Relaxed structures from a DFT study of the aqueous cleavage of the Si-O bond of Si(OH)3-OHf(OH)3 (a cluster model of a silicate of Hf) by F⁻; 3 further explicit waters

They can include metastable forms and fragments. Learned potentials proposed many of the starting structures.

The reactants' complex (1 F, 12 H, 1 Hf, 10 O and 1 Si atoms, charge -1, singlet), relaxed in B3LYP-D4 in a continuum of water:
25
pbc="F F F"
O 0.879 -2.94 0.993
Hf 1.048 -1.024 0.326
O 0.485 -0.379 2.465
O 0.987 -1.454 -1.688
O 0.788 0.979 -0.044
Si -0.048 2.325 -0.313
O -0.775 2.264 -1.792
O -1.127 2.625 0.884
O 0.879 3.694 -0.32
F -1.858 0.515 2.179
O -1.328 -0.334 -2.426
O 3.034 -0.9 0.662
O -1.298 -1.098 0.239
H 0.093 -3.428 1.27
H -0.452 -0.804 -2.329
H 1.099 -2.372 -1.975
H -1.022 1.361 -2.108
H -1.444 1.834 1.407
H 1.477 3.816 -1.072
H -0.451 0.013 2.492
H -1.747 -0.68 -3.227
H 0.504 -1.092 3.122
H 3.577 -1.634 0.98
H -1.61 -0.811 -0.646
H -1.689 -0.48 0.921

The products' complex (1 F, 12 H, 1 Hf, 10 O and 1 Si atoms, charge -1, singlet), relaxed in B3LYP-D4 in a continuum of water:
25
pbc="F F F"
O -2.368 -1.06 0.96
Hf -0.547 -1.181 -0.516
O 1.175 -1.118 -1.656
O -1.981 -1.332 -1.963
O -0.685 0.983 -0.655
Si 2.674 1.565 0.025
O 2.64 0.593 1.327
O 2.993 0.758 -1.354
O 1.351 2.501 -0.091
F 3.918 2.563 0.238
O -2.287 1.584 1.401
O -0.529 -3.22 -0.271
O 0.437 -0.788 1.297
H -2.476 -0.118 1.269
H 1.596 -1.956 -1.895
H -2.811 -0.846 -2.04
H 1.799 0.024 1.384
H 2.337 0.016 -1.544
H 0.511 1.973 -0.318
H -1.641 1.501 0.642
H -1.753 1.841 2.167
H -1.106 1.306 -1.466
H 0.032 -3.663 0.38
H -3.219 -1.317 0.571
H -0.058 -0.608 2.108

An intermediate (1 F, 12 H, 1 Hf, 10 O and 1 Si atoms, charge -1, singlet), relaxed in B3LYP-D4 in a continuum of water:
25
pbc="F F F"
O -2.4 -2.323 0.178
Hf -0.805 -1.238 0.787
O 1.257 -0.192 1.344
O -0.211 -2.564 2.216
O -0.689 0.052 -0.777
Si 0.378 0.948 -1.64
O 0.142 1.39 -3.247
O 1.286 -0.48 -2.146
O 1.723 1.514 -0.754
F -0.465 2.477 -1.186
O -1.261 2.73 1.423
O -1.729 0.093 2.044
O 0.665 -2.383 -0.56
H -2.986 -2.029 -0.533
H 1.558 0.493 0.694
H 0.672 -2.851 2.48
H -0.33 2.23 -3.334
H 2.137 -0.315 -2.574
H 1.598 2.413 -0.417
H 1.275 0.231 2.215
H -0.986 2.659 0.485
H -1.441 1.794 1.687
H -1.844 -0.1 2.984
H 1.412 -2.83 -0.135
H 1.044 -1.72 -1.233

An intermediate (1 F, 12 H, 1 Hf, 10 O and 1 Si atoms, charge -1, singlet), relaxed in B3LYP-D4 in a continuum of water:
25
pbc="F F F"
O -1.211 0.166 1.435
Hf -1.46 -0.557 -0.795
O -1.59 -1.184 -2.714
O -0.785 -2.388 -0.052
O 0.73 -0.137 -0.709
Si 2.136 -0.375 0.436
O 1.407 0.771 1.463
O 3.13 0.16 -0.804
O 1.741 -1.962 0.675
F 3.481 -0.51 1.5
O 0.252 3.037 0.125
O -3.405 -0.722 -0.29
O -1.465 1.468 -1.31
H -1.785 0.91 1.673
H -1.546 -2.12 -2.953
H -1.254 -2.821 0.675
H 1.895 0.935 2.284
H 4.059 0.234 -0.544
H 0.828 -2.212 0.364
H 0.718 2.347 0.637
H -0.4 2.517 -0.412
H 0.91 0.612 -1.298
H -3.802 -0.527 0.569
H -0.28 0.474 1.596
H -2.305 1.883 -1.551
